Relaxed structures from a DFT study of an O vacancy holding one H in amorphous In-Ga-Zn oxide (In:Ga:Zn = 3:1:2)

They can include metastable forms and reference structures, such as a clean host or a free molecule. Learned potentials proposed many of the starting structures, and made any amorphous part.

A periodic cell (Ga12HIn36O95Zn24, charge -1), relaxed in HSE06:
168
Lattice="12.8884 0 0 0 12.8884 0 0 0 12.8884" pbc="T T T"
O 4.87 0.035 0.034
In 10.592 1.815 0.028
Zn 3.517 1.328 0.21
H 7.944 5.204 0.204
O 9.719 10.351 0.245
In 0.616 12.444 0.174
O 8.997 0.441 0.295
In 9.613 5.133 0.344
In 6.611 3.097 0.463
O 10.547 7.022 0.52
O 12.675 9.737 0.513
O 4.456 2.95 0.577
O 0.009 4.487 1.131
Zn 6.43 6.045 1.243
O 0.565 7.13 1.193
O 4.765 10.458 1.15
O 1.946 1.083 1.269
O 7.869 7.571 1.412
Zn 11.219 10.74 1.381
O 5.066 7.433 1.48
In 6.381 9.158 1.495
Ga 5.62 12.253 1.547
In 0.332 2.495 1.567
O 7.325 11.323 1.643
In 1.439 9.007 1.652
Ga 8.221 1.531 1.917
O 12.351 12.371 1.869
O 2.118 10.928 2.103
O 11.173 2.231 2.187
In 11.988 6.062 2.237
O 6.48 0.957 2.273
O 6.114 4.415 2.253
Zn 4.283 3.672 2.444
O 10.036 5.162 2.389
O 2.982 5.088 2.766
Zn 2.839 1.094 3.03
In 9.102 7.091 3.018
O 9.153 0.371 3.081
O 4.499 12.332 3.062
O 2.824 8.41 3.226
In 3.944 10.298 3.181
O 10.575 10.887 3.232
Zn 11.074 0.466 3.287
In 8.528 11.168 3.382
O 1.14 2.535 3.465
O 8.363 2.942 3.5
O 11.053 7.506 3.475
O 5.935 9.513 3.471
In 0.71 11.684 3.488
O 0.248 9.621 3.696
O 4.154 2.276 3.841
In 10.384 3.648 3.861
In 3.836 6.622 3.858
O 12.372 4.963 3.987
In 1.488 4.552 4.114
O 7.599 6.23 4.136
O 8.743 9.051 4.09
In 5.607 0.756 4.181
In 6.849 4.164 4.2
In 11.117 9.365 4.515
O 2.161 12.885 4.475
O 12.373 0.059 4.757
Zn 8.45 1.276 4.774
O 7.48 12.202 4.843
In 6.874 8.333 4.855
O 5.02 4.811 4.965
O 1.954 6.501 5.04
In 1.588 8.749 5.044
O 10.208 1.969 5.212
Zn 11.646 6.3 5.269
O 3.496 10.22 5.255
In 0.937 1.715 5.388
O 6.677 1.974 5.512
O 10.198 5.075 5.468
O 4.908 7.487 5.462
Zn 3.824 3.506 5.899
O 1.899 3.594 5.897
O 12.072 8.03 5.947
Zn 8.629 5.837 5.998
In 2.902 11.957 6.237
O 1.051 10.611 6.258
O 5.21 12.619 6.316
Ga 6.746 11.521 6.391
O 7.444 7.207 6.535
Zn 4.377 9.067 6.542
O 6.499 9.726 6.491
O 10.841 10.519 6.462
O 12.449 2.761 6.716
O 7.309 4.473 6.654
In 12.503 12.046 6.731
In 5.689 5.881 6.764
Ga 10.758 2.131 6.926
O 1.418 0.485 7.01
Ga 5.715 1.436 7.024
O 2.286 8.324 6.991
O 4.026 2.039 7.187
In 2.165 6.272 7.15
O 3.858 5.119 7.398
Zn 10.985 8.683 7.414
Zn 9.709 11.73 7.481
O 11.042 0.418 7.666
O 7.85 12.093 7.734
O 0.401 5.521 7.903
Ga 0.398 3.682 8.05
O 9.633 2.977 8.073
Ga 7.886 3.529 8.106
In 7.283 8.457 8.136
In 1.021 9.535 8.091
O 9.425 8.083 8.339
O 3.136 11.838 8.361
O 6.627 2.178 8.453
O 4.645 9.124 8.459
In 2.696 1.142 8.636
O 6.127 6.657 8.798
O 12.776 11.231 8.768
O 12.308 8.499 8.947
O 1.96 3.184 8.991
Zn 3.279 4.63 9.235
Zn 12.573 6.494 9.433
O 2.714 6.601 9.429
Zn 4.438 7.433 9.437
Ga 3.766 10.446 9.361
O 10.018 11.502 9.473
O 12.209 3.251 9.555
Zn 8.039 11.402 9.592
O 8.108 4.373 9.73
O 7.389 9.644 9.7
In 11.51 0.264 9.79
O 10.809 5.798 9.821
O 0.849 0.762 9.856
Ga 9.732 7.236 9.921
O 2.1 9.696 9.89
O 4.353 1.098 10.043
Ga 5.588 2.459 10.012
In 10.22 3.756 10.033
O 4.87 4.139 10.208
In 11.426 10.175 10.157
Zn 1.214 11.704 10.286
In 6.706 5.705 10.615
O 10.109 1.518 10.729
Zn 2.083 7.924 10.842
In 0.76 2.564 10.878
O 4.695 10.809 10.883
O 8.339 7.008 11.096
O 10.599 8.531 11.099
Zn 6.089 9.409 11.05
Zn 5.405 12.652 11.118
Zn 8.294 1.069 11.321
O 0.474 6.826 11.268
O 5.172 7.701 11.285
O 12.214 11.77 11.325
O 7.434 12.184 11.277
O 6.722 2.131 11.399
O 2.201 11.962 11.928
O 2.019 3.635 12.004
O 10.54 3.747 12.135
Zn 4.085 4.306 12.099
O 6.041 5.039 12.445
O 3.216 5.996 12.452
In 12.145 7.974 12.506
O 7.274 9.665 12.544
O 12.64 1.556 12.569
In 8.954 8.401 12.602
Zn 3.497 10.722 12.591
O 2.721 8.759 12.667
In 1.314 5.464 12.801
Ga 4.115 7.514 12.808
Ga 8.249 11.438 12.863

A periodic cell (Ga12HIn36O95Zn24, charge +1), relaxed in r2SCAN:
168
Lattice="12.8884 0 0 0 12.8884 0 0 0 12.8884" pbc="T T T"
O 3.383 5.812 0.034
Ga 4.209 7.401 0.013
Zn 3.531 1.173 0.129
In 10.484 1.99 0.099
In 9.137 5.372 0.14
O 9.788 10.275 0.184
In 0.639 12.309 0.181
O 9.426 0.083 0.279
O 10.586 6.956 0.364
O 12.706 9.878 0.442
O 4.445 2.876 0.5
In 6.57 2.996 0.499
O 4.821 10.446 1.13
O 1.965 1.066 1.195
O 0.487 7.208 1.169
H 9.366 0.024 1.261
O 0.278 4.524 1.41
O 7.977 7.53 1.395
Zn 11.19 10.81 1.382
In 0.316 2.425 1.547
In 6.433 9.109 1.459
O 7.399 11.408 1.537
Ga 5.712 12.284 1.488
In 1.402 9.071 1.643
Zn 6.506 6.002 1.734
O 5.077 7.395 1.692
O 12.334 12.435 1.882
In 11.773 6.035 2.016
O 2.098 11.03 2.023
Ga 8.233 1.831 2.122
O 6.489 1.094 2.227
O 11.15 2.287 2.218
O 9.785 5.151 2.192
O 6.12 4.175 2.328
Zn 4.264 3.594 2.405
O 3.057 5.031 2.756
Zn 2.871 0.985 2.945
O 9.135 0.431 2.993
O 4.532 12.412 2.964
In 3.96 10.379 3.145
O 2.79 8.548 3.189
O 10.451 10.969 3.195
Zn 11.051 0.484 3.323
In 9.041 6.96 3.262
O 11.041 7.559 3.3
O 6.144 9.792 3.412
In 8.378 11.094 3.402
O 1.124 2.494 3.461
In 0.701 11.726 3.491
O 8.361 3.002 3.625
In 3.812 6.729 3.614
O 0.158 9.684 3.598
O 4.104 2.228 3.847
In 10.348 3.739 3.811
In 1.319 4.589 3.788
O 7.105 6.35 3.753
O 12.142 4.938 3.943
In 5.654 0.783 4.176
O 8.76 9.009 4.199
In 6.862 4.229 4.376
In 11.008 9.404 4.439
O 2.174 0.015 4.46
O 1.735 6.549 4.702
O 12.348 0.081 4.788
In 6.738 8.374 4.787
Zn 8.493 1.273 4.866
O 7.506 12.313 4.864
Zn 11.567 6.438 5.037
In 1.396 8.697 4.982
O 4.993 4.703 5.128
O 9.777 5.621 5.072
O 10.221 2.064 5.231
O 3.611 10.289 5.227
O 4.793 7.484 5.315
In 0.923 1.756 5.389
O 6.686 2.058 5.534
Zn 3.753 3.276 5.553
O 1.918 3.879 5.747
O 12.074 8.077 5.844
O 1.095 10.571 6.211
In 2.942 11.971 6.223
O 5.215 12.711 6.293
O 7.276 7.228 6.428
Ga 6.728 11.578 6.404
Zn 4.155 8.932 6.478
O 6.489 9.791 6.45
O 10.814 10.494 6.491
Zn 8.844 6.125 6.646
O 12.491 2.821 6.737
O 7.463 4.598 6.68
In 2.063 5.939 6.682
In 12.53 12.011 6.739
In 5.653 5.862 6.753
O 2.216 8.12 6.892
O 1.444 0.508 6.996
Ga 5.677 1.537 7.027
Ga 10.801 2.136 6.951
O 3.974 2.131 7.153
Zn 10.95 8.629 7.359
Zn 9.711 11.752 7.483
O 11.072 0.428 7.68
O 3.824 5.59 7.698
O 7.842 12.09 7.772
O 0.509 5.493 7.992
In 1.048 9.428 8.032
O 9.656 3.021 8.066
Ga 7.894 3.565 8.122
O 9.39 7.613 8.087
In 7.115 8.481 8.056
Ga 0.364 3.671 8.174
O 4.655 9.006 8.381
O 3.221 11.836 8.355
O 6.593 2.25 8.479
In 2.727 1.157 8.636
O 12.858 11.184 8.725
O 6.188 6.652 8.84
O 12.268 8.467 8.862
O 1.984 3.198 9.046
Zn 4.334 7.22 9.167
Ga 3.817 10.382 9.296
Zn 3.172 4.721 9.374
Zn 12.68 6.532 9.456
O 10.032 11.541 9.477
O 12.157 3.083 9.588
Zn 8.065 11.286 9.573
O 7.569 9.463 9.731
In 11.534 0.331 9.823
O 8.086 4.4 9.751
O 10.924 5.743 9.752
O 2.138 9.68 9.84
O 0.926 0.737 9.858
Ga 9.776 7.131 9.858
O 4.392 1.129 10.073
Ga 5.616 2.508 10.085
In 10.196 3.776 10.067
O 2.86 6.524 10.056
In 11.471 10.198 10.089
Zn 1.286 11.683 10.243
O 4.923 4.207 10.414
In 6.669 5.744 10.727
O 10.082 1.563 10.777
O 4.794 10.693 10.816
In 0.764 2.505 10.93
Zn 2.133 8.038 10.956
O 10.559 8.538 10.951
Zn 6.129 9.226 11
Zn 5.427 12.571 11.021
Zn 8.303 1.053 11.093
O 8.53 6.794 11.214
O 7.496 12.187 11.227
O 0.483 6.92 11.287
O 12.282 11.785 11.276
O 6.795 2.135 11.441
O 5.433 7.475 11.508
O 2.286 11.939 11.907
O 1.906 3.772 11.969
Zn 3.837 4.159 12.081
O 10.262 3.897 12.185
In 12.118 8.089 12.451
O 7.296 9.642 12.492
O 12.551 1.598 12.567
In 9.008 8.395 12.577
Zn 3.571 10.677 12.564
O 2.848 8.704 12.715
O 4.991 0.024 12.838
O 7.059 5.034 12.771
Ga 8.291 11.331 12.752
In 1.351 5.607 12.857

A periodic cell (Ga12HIn36O95Zn24, charge +1), relaxed in HSE06:
168
Lattice="12.8884 0 0 0 12.8884 0 0 0 12.8884" pbc="T T T"
Ga 4.2 7.395 0.005
In 10.545 1.973 0.07
In 9.158 5.369 0.128
O 3.358 5.817 0.071
Zn 3.581 1.234 0.182
O 9.767 10.291 0.162
In 0.643 12.384 0.165
O 9.4 0.137 0.285
O 10.569 6.955 0.355
O 12.682 9.831 0.435
O 4.508 2.915 0.51
In 6.635 3.042 0.472
O 4.814 10.452 1.141
O 1.989 1.108 1.221
O 0.486 7.192 1.15
H 9.338 0.086 1.265
O 0.212 4.516 1.282
Zn 11.195 10.799 1.349
O 7.976 7.558 1.401
In 6.419 9.113 1.47
Ga 5.696 12.266 1.531
In 0.336 2.462 1.563
In 1.381 9.063 1.626
O 7.394 11.384 1.561
Zn 6.516 6.025 1.738
O 5.07 7.396 1.68
O 12.347 12.428 1.856
In 11.784 6.028 1.998
O 2.086 11.005 2.035
Ga 8.157 1.825 2.149
O 11.157 2.289 2.176
O 9.793 5.158 2.178
O 6.475 1.014 2.326
O 6.138 4.204 2.337
Zn 4.299 3.599 2.437
O 3.059 5.014 2.828
O 9.139 0.448 2.981
Zn 2.894 0.936 2.965
O 4.506 12.381 3.006
In 3.936 10.354 3.146
In 9.05 6.975 3.236
O 2.756 8.537 3.172
O 10.469 10.956 3.171
Zn 11.06 0.504 3.29
O 11.038 7.559 3.273
O 6.07 9.736 3.417
In 8.418 11.118 3.395
O 1.077 2.528 3.496
In 0.682 11.714 3.472
O 8.36 3.01 3.634
In 3.783 6.756 3.593
O 0.158 9.686 3.618
In 10.342 3.749 3.791
O 7.138 6.36 3.759
O 4.098 2.209 3.86
In 1.335 4.591 3.877
O 12.158 4.94 3.897
In 5.63 0.754 4.225
O 8.748 9.027 4.172
In 6.881 4.252 4.366
In 11.008 9.4 4.419
O 2.136 12.884 4.463
O 1.725 6.562 4.734
O 12.337 0.069 4.775
In 6.74 8.362 4.781
Zn 8.499 1.277 4.867
O 7.553 12.273 4.881
Zn 11.568 6.44 5.001
In 1.398 8.713 4.991
O 9.789 5.618 5.055
O 10.23 2.091 5.224
O 5.046 4.648 5.182
O 3.54 10.258 5.222
O 4.785 7.456 5.296
In 0.898 1.723 5.384
O 6.706 2.01 5.552
Zn 3.761 3.256 5.576
O 1.938 3.892 5.796
O 12.044 8.084 5.821
O 1.07 10.571 6.236
In 2.905 11.947 6.221
O 5.232 12.682 6.287
O 7.266 7.225 6.425
O 6.478 9.767 6.447
Ga 6.743 11.55 6.399
Zn 4.156 8.914 6.464
O 10.806 10.507 6.474
Zn 8.842 6.123 6.627
O 12.502 2.814 6.738
O 7.486 4.602 6.699
In 2.083 5.968 6.704
In 12.508 12.002 6.73
In 5.668 5.848 6.762
Ga 10.807 2.146 6.945
O 2.192 8.136 6.9
O 1.437 0.5 6.988
Ga 5.699 1.506 7.04
O 3.992 2.081 7.152
Zn 10.942 8.642 7.346
Zn 9.706 11.755 7.485
O 11.074 0.433 7.672
O 3.838 5.615 7.706
O 7.835 12.061 7.779
O 0.529 5.499 7.99
In 1.032 9.441 8.04
O 9.667 3.014 8.076
Ga 7.906 3.563 8.133
O 9.386 7.623 8.086
In 7.111 8.471 8.051
Ga 0.391 3.678 8.156
O 3.222 11.836 8.338
O 4.636 9.006 8.376
O 6.598 2.257 8.478
In 2.733 1.148 8.625
O 12.834 11.195 8.73
O 6.199 6.652 8.841
O 12.257 8.484 8.854
O 2.001 3.187 9.018
Zn 4.342 7.218 9.169
Ga 3.812 10.387 9.288
Zn 3.183 4.72 9.382
Zn 12.659 6.533 9.439
O 10.035 11.528 9.472
O 12.186 3.144 9.593
Zn 8.065 11.276 9.585
O 7.54 9.46 9.716
In 11.538 0.301 9.805
O 8.105 4.406 9.753
O 10.907 5.757 9.762
O 2.13 9.691 9.827
O 0.923 0.746 9.851
Ga 9.769 7.15 9.855
O 4.402 1.128 10.065
Ga 5.624 2.506 10.085
In 10.213 3.781 10.059
O 2.879 6.521 10.081
In 11.466 10.199 10.098
Zn 1.272 11.686 10.251
O 4.941 4.206 10.421
In 6.689 5.753 10.719
O 10.122 1.542 10.775
O 4.779 10.699 10.811
In 0.779 2.515 10.904
Zn 2.131 8.046 10.945
O 10.564 8.546 10.954
Zn 6.119 9.229 11.007
Zn 8.326 1.051 11.126
Zn 5.412 12.577 11.055
O 8.53 6.819 11.21
O 7.503 12.185 11.239
O 0.478 6.928 11.271
O 12.275 11.788 11.277
O 6.812 2.142 11.427
O 5.427 7.468 11.507
O 1.936 3.791 11.902
O 2.26 11.929 11.92
Zn 3.86 4.187 12.099
O 10.21 3.856 12.172
In 12.107 8.061 12.444
O 7.281 9.637 12.506
O 12.608 1.609 12.571
In 8.996 8.404 12.58
Zn 3.557 10.675 12.573
O 2.846 8.7 12.71
O 7.087 5.065 12.761
In 1.339 5.602 12.804
Ga 8.267 11.332 12.766
O 4.991 0.026 12.879

A periodic cell (Ga12HIn36O95Zn24, charge +1), relaxed in r2SCAN:
168
Lattice="12.8884 0 0 0 12.8884 0 0 0 12.8884" pbc="T T T"
In 10.749 2.274 0.008
In 9.229 5.448 0.038
O 4.992 0.27 0.098
In 0.396 12.362 0.114
Zn 3.095 0.768 0.179
O 10.656 7.03 0.319
O 8.845 1.579 0.416
O 12.73 9.87 0.471
In 5.787 2.394 0.557
O 3.589 2.591 0.788
O 0.097 4.433 0.959
O 0.552 7.166 1.107
O 4.875 10.423 1.086
Zn 11.125 10.687 1.345
O 8.167 7.744 1.423
In 6.457 8.995 1.455
O 7.436 11.477 1.528
Ga 5.68 12.17 1.482
O 1.661 0.708 1.558
In 0.449 2.486 1.621
Zn 6.415 5.782 1.614
O 5.165 7.33 1.563
In 1.399 8.978 1.739
O 12.168 12.312 1.842
In 11.855 5.984 1.928
O 2.249 10.857 2.017
O 6.506 1.109 2.138
Ga 8.319 1.504 2.143
O 9.873 5.123 2.077
O 11.247 2.284 2.194
O 5.848 3.975 2.178
Zn 3.938 3.607 2.534
O 2.872 5.14 2.862
Zn 2.917 1.106 3.019
O 4.598 12.316 2.988
O 10.389 10.748 3.107
O 9.178 0.278 3.19
Zn 11.086 0.462 3.229
In 9.09 6.921 3.152
In 4.027 10.271 3.17
O 8.34 2.959 3.343
O 11.111 7.506 3.252
O 2.873 8.413 3.263
In 0.805 11.786 3.303
O 6.19 9.685 3.411
In 8.369 10.97 3.417
O 1.288 2.65 3.491
O 7.151 6.169 3.62
O 0.273 9.698 3.614
In 10.347 3.696 3.684
O 12.247 4.945 3.82
O 4.189 2.218 3.935
In 3.835 6.606 3.929
In 6.676 4.015 4.139
In 5.631 0.713 4.193
In 1.368 4.66 4.227
O 8.79 8.88 4.258
In 11.101 9.342 4.399
O 2.218 12.878 4.439
O 12.404 0.103 4.657
In 6.823 8.262 4.807
O 7.405 12.2 4.808
Zn 8.491 1.199 4.874
O 9.9 5.486 4.911
O 4.96 4.808 5.041
Zn 11.633 6.422 4.969
O 1.915 6.563 5.115
In 1.55 8.783 5.06
O 10.124 2.135 5.176
O 3.623 10.258 5.246
In 0.961 1.724 5.339
O 6.736 2 5.474
O 4.9 7.516 5.508
O 12.12 8.055 5.817
O 1.838 3.67 6.015
Zn 3.764 3.597 6.065
Zn 8.672 5.707 6.225
O 1.099 10.636 6.209
In 2.937 11.98 6.204
O 5.224 12.651 6.309
O 10.858 10.561 6.39
Ga 6.721 11.503 6.394
O 12.415 2.851 6.548
O 7.46 7.129 6.453
O 6.505 9.701 6.475
Zn 4.379 9.098 6.611
In 12.505 12.066 6.63
O 7.309 4.437 6.717
In 5.699 5.874 6.831
Ga 10.763 2.191 6.873
O 1.421 0.513 6.973
Ga 5.752 1.466 7.014
O 2.373 8.413 7.025
O 4.064 2.057 7.173
In 2.236 6.358 7.233
Zn 11.055 8.72 7.31
Zn 9.719 11.759 7.419
O 3.88 5.145 7.544
O 11.04 0.477 7.574
O 7.854 12.126 7.691
Ga 0.509 3.699 7.852
O 0.472 5.548 7.899
O 9.647 3.09 8.001
In 7.356 8.475 8.077
In 1.11 9.662 8.101
Ga 7.869 3.504 8.19
O 9.476 8.132 8.246
O 3.176 11.872 8.342
O 6.633 2.142 8.5
In 2.726 1.166 8.599
O 4.686 9.167 8.552
O 12.792 11.328 8.695
O 6.248 6.713 8.83
O 12.371 8.564 8.837
O 2 3.184 8.878
O 12.212 3.137 9.37
Zn 12.653 6.577 9.361
Ga 3.839 10.546 9.402
O 10.021 11.635 9.415
Zn 3.197 4.679 9.464
O 2.781 6.704 9.509
Zn 4.541 7.414 9.451
O 10.877 5.856 9.566
Zn 8.059 11.464 9.567
In 11.545 0.406 9.707
O 7.433 9.682 9.686
O 8.103 4.327 9.813
Ga 9.826 7.288 9.833
O 0.93 0.774 9.855
In 10.292 3.851 9.939
Ga 5.565 2.545 10.034
O 2.122 9.882 9.97
In 11.427 10.265 10.013
O 4.307 1.187 10.082
O 4.994 4.287 10.24
Zn 1.277 11.783 10.3
In 6.733 5.713 10.744
O 10.177 1.626 10.791
In 0.798 2.641 10.756
Zn 2.156 8.066 10.813
O 10.664 8.615 10.981
Zn 6.066 9.36 10.964
O 4.758 10.893 10.953
O 8.541 6.947 11.114
Zn 5.462 12.784 11.13
O 0.545 6.954 11.171
O 12.258 11.83 11.227
O 7.559 12.293 11.302
Zn 8.361 1.258 11.366
O 6.591 1.957 11.448
O 2.074 4.064 11.421
O 5.308 7.55 11.355
O 10.465 4.109 12.023
O 2.266 12.103 12.069
Zn 3.862 4.06 12.239
In 12.224 8.108 12.397
O 12.758 1.695 12.527
H 5.457 3.975 12.548
O 7.257 9.584 12.475
In 9.091 8.474 12.551
O 2.83 8.688 12.638
Zn 3.448 10.619 12.633
In 1.351 5.598 12.701
Ga 8.121 11.246 12.704
O 7.21 5.258 12.787
O 3.366 5.83 12.833
Ga 4.199 7.411 12.873
O 9.772 10.5 12.879

A periodic cell (Ga12HIn36O95Zn24, charge +1), relaxed in HSE06:
168
Lattice="12.8884 0 0 0 12.8884 0 0 0 12.8884" pbc="T T T"
In 9.239 5.439 0.039
O 9.759 10.467 0.03
O 4.99 0.256 0.111
In 0.395 12.409 0.117
Zn 3.099 0.767 0.185
O 10.648 7.019 0.314
O 8.868 1.587 0.421
O 12.725 9.83 0.488
In 5.776 2.372 0.553
O 3.603 2.589 0.794
O 0.105 4.444 0.968
O 0.551 7.158 1.112
O 4.871 10.423 1.08
O 8.163 7.751 1.423
Zn 11.142 10.674 1.352
O 1.656 0.741 1.546
O 5.178 7.328 1.504
In 6.446 8.988 1.456
O 7.433 11.454 1.547
Ga 5.677 12.15 1.49
In 0.442 2.506 1.631
Zn 6.41 5.782 1.581
In 1.39 8.971 1.748
O 12.193 12.301 1.846
In 11.856 5.987 1.934
O 2.237 10.841 2.049
O 6.519 1.107 2.123
Ga 8.326 1.508 2.138
O 9.882 5.126 2.071
O 11.25 2.292 2.19
O 5.856 3.977 2.161
Zn 3.953 3.606 2.54
O 2.886 5.13 2.913
Zn 2.894 1.103 3.033
O 4.622 12.292 3.003
In 9.081 6.928 3.135
O 10.417 10.757 3.127
O 9.189 0.294 3.194
Zn 11.103 0.467 3.224
O 11.089 7.508 3.242
In 4.017 10.26 3.167
O 8.341 2.961 3.343
O 2.865 8.4 3.264
In 0.797 11.768 3.322
O 6.114 9.623 3.403
In 8.407 10.992 3.414
O 1.264 2.649 3.504
O 7.164 6.165 3.61
O 0.281 9.688 3.638
In 10.345 3.706 3.678
O 12.253 4.955 3.817
O 4.198 2.194 3.909
In 3.805 6.607 3.971
In 6.677 4.033 4.1
In 5.638 0.709 4.183
In 1.36 4.657 4.238
O 8.76 8.91 4.22
In 11.108 9.336 4.398
O 2.204 12.864 4.441
O 12.41 0.103 4.668
In 6.818 8.268 4.801
O 7.41 12.183 4.791
Zn 8.496 1.238 4.862
O 9.888 5.479 4.896
Zn 11.61 6.423 4.961
O 4.992 4.792 5.055
O 1.904 6.568 5.13
In 1.579 8.807 5.064
O 10.132 2.168 5.188
O 3.581 10.247 5.241
In 0.955 1.727 5.349
O 6.735 1.993 5.46
O 4.901 7.502 5.513
O 12.064 8.056 5.815
O 1.84 3.665 6.003
Zn 3.764 3.612 6.09
Zn 8.666 5.703 6.218
O 1.089 10.644 6.228
In 2.925 11.976 6.202
O 5.239 12.653 6.296
O 7.461 7.138 6.435
O 10.865 10.578 6.393
Ga 6.731 11.503 6.383
O 6.501 9.701 6.469
O 12.428 2.844 6.576
Zn 4.384 9.1 6.599
In 12.505 12.073 6.64
O 7.322 4.447 6.754
In 5.714 5.868 6.826
Ga 10.771 2.197 6.884
O 1.43 0.516 6.967
Ga 5.755 1.466 7.001
O 2.343 8.42 7.027
O 4.072 2.054 7.173
In 2.235 6.375 7.241
Zn 11.039 8.742 7.313
Zn 9.73 11.769 7.431
O 3.881 5.176 7.531
O 11.051 0.485 7.589
O 7.862 12.105 7.686
Ga 0.511 3.714 7.869
O 0.486 5.559 7.903
O 9.655 3.084 8.019
In 7.356 8.47 8.062
In 1.094 9.669 8.103
Ga 7.877 3.497 8.208
O 9.463 8.142 8.252
O 3.191 11.887 8.326
O 6.63 2.142 8.49
O 4.662 9.171 8.539
In 2.728 1.174 8.591
O 12.787 11.334 8.707
O 6.259 6.714 8.813
O 12.362 8.582 8.84
O 2.006 3.184 8.876
O 12.228 3.202 9.392
Zn 12.643 6.58 9.361
Zn 4.548 7.416 9.433
Ga 3.834 10.554 9.385
O 10.035 11.62 9.426
Zn 3.215 4.681 9.456
O 2.784 6.708 9.505
O 10.864 5.874 9.568
Zn 8.068 11.443 9.569
In 11.538 0.38 9.721
O 7.407 9.677 9.66
O 8.114 4.321 9.825
Ga 9.825 7.312 9.838
O 0.911 0.786 9.854
In 10.301 3.87 9.938
Ga 5.567 2.539 10.031
O 2.119 9.895 9.951
In 11.441 10.263 10.027
O 4.294 1.199 10.077
O 5.011 4.284 10.226
Zn 1.271 11.793 10.31
In 0.794 2.645 10.749
In 6.748 5.717 10.728
O 10.198 1.615 10.795
Zn 2.147 8.072 10.801
O 4.753 10.902 10.933
O 10.672 8.625 10.993
Zn 6.065 9.364 10.963
O 8.541 6.965 11.107
Zn 5.465 12.797 11.137
O 0.539 6.96 11.18
O 12.262 11.824 11.246
O 5.303 7.545 11.328
O 7.587 12.268 11.317
Zn 8.372 1.234 11.382
O 6.581 1.902 11.433
O 2.055 4.051 11.434
O 10.453 4.101 12.017
O 2.25 12.103 12.084
Zn 3.854 4.054 12.255
In 12.215 8.092 12.41
O 12.756 1.71 12.533
H 5.488 3.93 12.512
O 7.251 9.571 12.481
In 9.082 8.46 12.558
O 2.835 8.683 12.618
Zn 3.454 10.611 12.612
In 1.343 5.598 12.691
Ga 8.119 11.221 12.722
O 7.234 5.278 12.762
O 3.35 5.828 12.828
Ga 4.195 7.402 12.84
In 10.756 2.279 12.886
